Relaxed surfaces of NdTmS3 (P21/m)

Miller indices refer to the conventional cell with roughly a = 11.0 Å, b = 3.9 Å, c = 21.4 Å, beta = 101.4°. A slab's termination, or an adsorbate's site, needn't be the most stable one. Unless it was free, the lattice is the bulk crystal's, which may come from another functional.

A (100) slab (8 Nd, 24 S and 8 Tm atoms), relaxed in r2SCAN with the first 22 atoms held:
40
Lattice="3.9362 0 0 0 21.4144 0 0 0 27.5453" pbc="T T F"
S 0.984 4.329 11.132
S 2.952 14.958 11.097
Nd 2.952 6.361 11.667
Nd 0.984 17.086 11.696
S 2.952 9.335 12.075
S 2.952 1.069 12.23
S 0.984 12.255 12.309
Tm 0.984 2.754 13.197
S 0.984 19.518 13.27
Tm 2.952 13.615 13.529
S 0.984 7.074 13.723
S 2.952 16.505 13.823
Tm 0.984 9.964 14.016
S 2.952 4.061 14.275
Tm 2.952 20.825 14.348
S 2.952 11.324 15.236
S 0.984 1.096 15.316
S 0.984 14.244 15.47
Nd 2.952 6.493 15.849
Nd 0.984 17.218 15.878
S 0.984 8.621 16.449
S 2.952 19.25 16.413
S 0.984 20.078 8.072
Tm 2.952 18.293 8.235
S 0.984 16.451 8.599
S 2.952 11.605 9.144
Nd 0.984 13.585 9.698
S 0.984 7.517 9.85
Tm 0.984 9.936 10.361
S 2.952 18.877 10.699
Nd 0.984 20.898 10.77
Nd 2.952 2.681 16.775
S 0.984 4.702 16.847
Tm 2.952 13.643 17.184
S 2.952 16.062 17.695
Nd 2.952 9.994 17.847
S 0.984 11.974 18.401
S 2.952 7.128 18.946
Tm 0.984 5.286 19.31
S 2.952 3.501 19.473

A (100) slab (8 Nd, 24 S and 8 Tm atoms), relaxed in r2SCAN with the first 29 atoms held:
40
Lattice="3.9362 0 0 0 21.4144 0 0 0 27.5453" pbc="T T F"
S 0.984 20.078 6.822
Tm 2.952 18.293 6.985
S 0.984 16.451 7.349
S 2.952 11.605 7.894
Nd 0.984 13.585 8.448
S 0.984 7.517 8.6
Tm 0.984 9.936 9.111
S 2.952 18.877 9.449
Nd 0.984 20.898 9.52
S 2.952 14.958 9.847
S 0.984 4.329 9.882
Nd 2.952 6.361 10.417
Nd 0.984 17.086 10.446
S 2.952 9.335 10.825
S 2.952 1.069 10.98
S 0.984 12.255 11.059
Tm 0.984 2.754 11.947
S 0.984 19.518 12.02
Tm 2.952 13.615 12.279
S 0.984 7.074 12.473
S 2.952 16.505 12.573
Tm 0.984 9.964 12.766
S 2.952 4.061 13.025
Tm 2.952 20.825 13.098
S 2.952 11.324 13.986
S 0.984 1.096 14.066
S 0.984 14.244 14.22
Nd 2.952 6.493 14.599
Nd 0.984 17.218 14.628
S 2.952 19.261 15.069
S 0.984 8.621 15.186
Nd 2.952 2.683 15.522
S 0.984 4.702 15.598
Tm 2.952 13.647 15.934
S 2.952 16.072 16.446
Nd 2.952 9.994 16.588
S 0.984 11.975 17.148
S 2.952 7.132 17.688
Tm 0.984 5.288 18.06
S 2.952 3.507 18.229

A (100) slab with H added as an adsorbate (1 H, 16 Nd, 48 S and 16 Tm atoms), relaxed in r2SCAN with the first 58 atoms held:
81
Lattice="7.8725 0 0 0 21.4144 0 0 0 27.5453" pbc="T T F"
S 0.984 20.078 6.822
S 4.92 20.078 6.822
Tm 2.952 18.293 6.985
Tm 6.888 18.293 6.985
S 0.984 16.451 7.349
S 4.92 16.451 7.349
S 2.952 11.605 7.894
S 6.888 11.605 7.894
Nd 0.984 13.585 8.448
Nd 4.92 13.585 8.448
S 0.984 7.517 8.6
S 4.92 7.517 8.6
Tm 0.984 9.936 9.111
Tm 4.92 9.936 9.111
S 2.952 18.877 9.449
S 6.888 18.877 9.449
Nd 0.984 20.898 9.52
Nd 4.92 20.898 9.52
S 2.952 14.958 9.847
S 6.888 14.958 9.847
S 0.984 4.329 9.882
S 4.92 4.329 9.882
Nd 2.952 6.361 10.417
Nd 6.888 6.361 10.417
Nd 0.984 17.086 10.446
Nd 4.92 17.086 10.446
S 2.952 9.335 10.825
S 6.888 9.335 10.825
S 2.952 1.069 10.98
S 6.888 1.069 10.98
S 0.984 12.255 11.059
S 4.92 12.255 11.059
Tm 0.984 2.754 11.947
Tm 4.92 2.754 11.947
S 0.984 19.518 12.02
S 4.92 19.518 12.02
Tm 2.952 13.615 12.279
Tm 6.888 13.615 12.279
S 0.984 7.074 12.473
S 4.92 7.074 12.473
S 2.952 16.505 12.573
S 6.888 16.505 12.573
Tm 0.984 9.964 12.766
Tm 4.92 9.964 12.766
S 2.952 4.061 13.025
S 6.888 4.061 13.025
Tm 2.952 20.825 13.098
Tm 6.888 20.825 13.098
S 2.952 11.324 13.986
S 6.888 11.324 13.986
S 0.984 1.096 14.066
S 4.92 1.096 14.066
S 0.984 14.244 14.22
S 4.92 14.244 14.22
Nd 2.952 6.493 14.599
Nd 6.888 6.493 14.599
Nd 0.984 17.218 14.628
Nd 4.92 17.218 14.628
S 2.952 19.187 15.114
S 6.887 19.198 15.076
S 1 8.63 15.187
S 4.904 8.629 15.187
Nd 2.952 2.719 15.509
Nd 6.888 2.718 15.506
S 0.985 4.744 15.614
S 4.92 4.744 15.614
Tm 2.946 13.328 15.858
Tm 6.888 13.597 15.923
S 2.975 15.905 16.501
S 6.901 16.025 16.484
Nd 6.887 9.927 16.595
Nd 2.953 9.83 16.702
S 1.001 11.928 17.165
S 4.902 11.926 17.163
S 6.888 7.168 17.727
H 2.855 16.379 17.747
S 2.953 7.157 17.78
Tm 0.976 5.283 18.082
Tm 4.928 5.283 18.082
S 2.952 3.53 18.259
S 6.889 3.522 18.264

A (100) slab with H added as an adsorbate (1 H, 16 Nd, 48 S and 16 Tm atoms), relaxed in r2SCAN with the first 58 atoms held:
81
Lattice="7.8725 0 0 0 21.4144 0 0 0 27.5453" pbc="T T F"
S 0.984 20.078 6.822
S 4.92 20.078 6.822
Tm 2.952 18.293 6.985
Tm 6.888 18.293 6.985
S 0.984 16.451 7.349
S 4.92 16.451 7.349
S 2.952 11.605 7.894
S 6.888 11.605 7.894
Nd 0.984 13.585 8.448
Nd 4.92 13.585 8.448
S 0.984 7.517 8.6
S 4.92 7.517 8.6
Tm 0.984 9.936 9.111
Tm 4.92 9.936 9.111
S 2.952 18.877 9.449
S 6.888 18.877 9.449
Nd 0.984 20.898 9.52
Nd 4.92 20.898 9.52
S 2.952 14.958 9.847
S 6.888 14.958 9.847
S 0.984 4.329 9.882
S 4.92 4.329 9.882
Nd 2.952 6.361 10.417
Nd 6.888 6.361 10.417
Nd 0.984 17.086 10.446
Nd 4.92 17.086 10.446
S 2.952 9.335 10.825
S 6.888 9.335 10.825
S 2.952 1.069 10.98
S 6.888 1.069 10.98
S 0.984 12.255 11.059
S 4.92 12.255 11.059
Tm 0.984 2.754 11.947
Tm 4.92 2.754 11.947
S 0.984 19.518 12.02
S 4.92 19.518 12.02
Tm 2.952 13.615 12.279
Tm 6.888 13.615 12.279
S 0.984 7.074 12.473
S 4.92 7.074 12.473
S 2.952 16.505 12.573
S 6.888 16.505 12.573
Tm 0.984 9.964 12.766
Tm 4.92 9.964 12.766
S 2.952 4.061 13.025
S 6.888 4.061 13.025
Tm 2.952 20.825 13.098
Tm 6.888 20.825 13.098
S 2.952 11.324 13.986
S 6.888 11.324 13.986
S 0.984 1.096 14.066
S 4.92 1.096 14.066
S 0.984 14.244 14.22
S 4.92 14.244 14.22
Nd 2.952 6.493 14.599
Nd 6.888 6.493 14.599
Nd 0.984 17.218 14.628
Nd 4.92 17.218 14.628
S 6.915 19.267 15.127
S 0.983 8.637 15.184
S 4.921 8.637 15.185
S 3.049 19.525 15.408
Nd 2.954 2.732 15.521
Nd 6.887 2.73 15.524
S 0.984 4.743 15.607
S 4.921 4.744 15.608
H 1.758 19.572 15.823
Tm 2.951 13.64 15.923
Tm 6.888 13.607 15.919
S 2.945 16.134 16.401
S 6.887 16.081 16.391
Nd 2.952 9.971 16.594
Nd 6.889 9.967 16.599
S 0.988 12.001 17.138
S 4.916 12.001 17.139
S 2.952 7.171 17.717
S 6.888 7.172 17.719
Tm 0.985 5.315 18.071
Tm 4.92 5.315 18.072
S 2.952 3.538 18.253
S 6.888 3.539 18.254

A (100) slab (16 Nd, 48 S and 16 Tm atoms), relaxed in r2SCAN with the first 58 atoms held:
80
Lattice="7.8725 0 0 0 21.4144 0 0 0 27.5453" pbc="T T F"
S 0.984 20.078 6.822
S 4.92 20.078 6.822
Tm 2.952 18.293 6.985
Tm 6.888 18.293 6.985
S 0.984 16.451 7.349
S 4.92 16.451 7.349
S 2.952 11.605 7.894
S 6.888 11.605 7.894
Nd 0.984 13.585 8.448
Nd 4.92 13.585 8.448
S 0.984 7.517 8.6
S 4.92 7.517 8.6
Tm 0.984 9.936 9.111
Tm 4.92 9.936 9.111
S 2.952 18.877 9.449
S 6.888 18.877 9.449
Nd 0.984 20.898 9.52
Nd 4.92 20.898 9.52
S 2.952 14.958 9.847
S 6.888 14.958 9.847
S 0.984 4.329 9.882
S 4.92 4.329 9.882
Nd 2.952 6.361 10.417
Nd 6.888 6.361 10.417
Nd 0.984 17.086 10.446
Nd 4.92 17.086 10.446
S 2.952 9.335 10.825
S 6.888 9.335 10.825
S 2.952 1.069 10.98
S 6.888 1.069 10.98
S 0.984 12.255 11.059
S 4.92 12.255 11.059
Tm 0.984 2.754 11.947
Tm 4.92 2.754 11.947
S 0.984 19.518 12.02
S 4.92 19.518 12.02
Tm 2.952 13.615 12.279
Tm 6.888 13.615 12.279
S 0.984 7.074 12.473
S 4.92 7.074 12.473
S 2.952 16.505 12.573
S 6.888 16.505 12.573
Tm 0.984 9.964 12.766
Tm 4.92 9.964 12.766
S 2.952 4.061 13.025
S 6.888 4.061 13.025
Tm 2.952 20.825 13.098
Tm 6.888 20.825 13.098
S 2.952 11.324 13.986
S 6.888 11.324 13.986
S 0.984 1.096 14.066
S 4.92 1.096 14.066
S 0.984 14.244 14.22
S 4.92 14.244 14.22
Nd 2.952 6.493 14.599
Nd 6.888 6.493 14.599
Nd 0.984 17.218 14.628
Nd 4.92 17.218 14.628
S 2.952 19.26 15.069
S 6.888 19.261 15.069
S 0.985 8.619 15.187
S 4.92 8.619 15.187
Nd 2.952 2.683 15.523
Nd 6.888 2.682 15.522
S 0.984 4.701 15.597
S 4.921 4.701 15.597
Tm 2.952 13.647 15.933
Tm 6.889 13.648 15.934
S 2.953 16.071 16.446
S 6.889 16.072 16.446
Nd 2.952 9.993 16.59
Nd 6.888 9.993 16.589
S 0.983 11.974 17.147
S 4.921 11.974 17.147
S 2.952 7.129 17.687
S 6.888 7.129 17.688
Tm 0.984 5.286 18.06
Tm 4.92 5.285 18.061
S 2.952 3.503 18.223
S 6.888 3.504 18.226
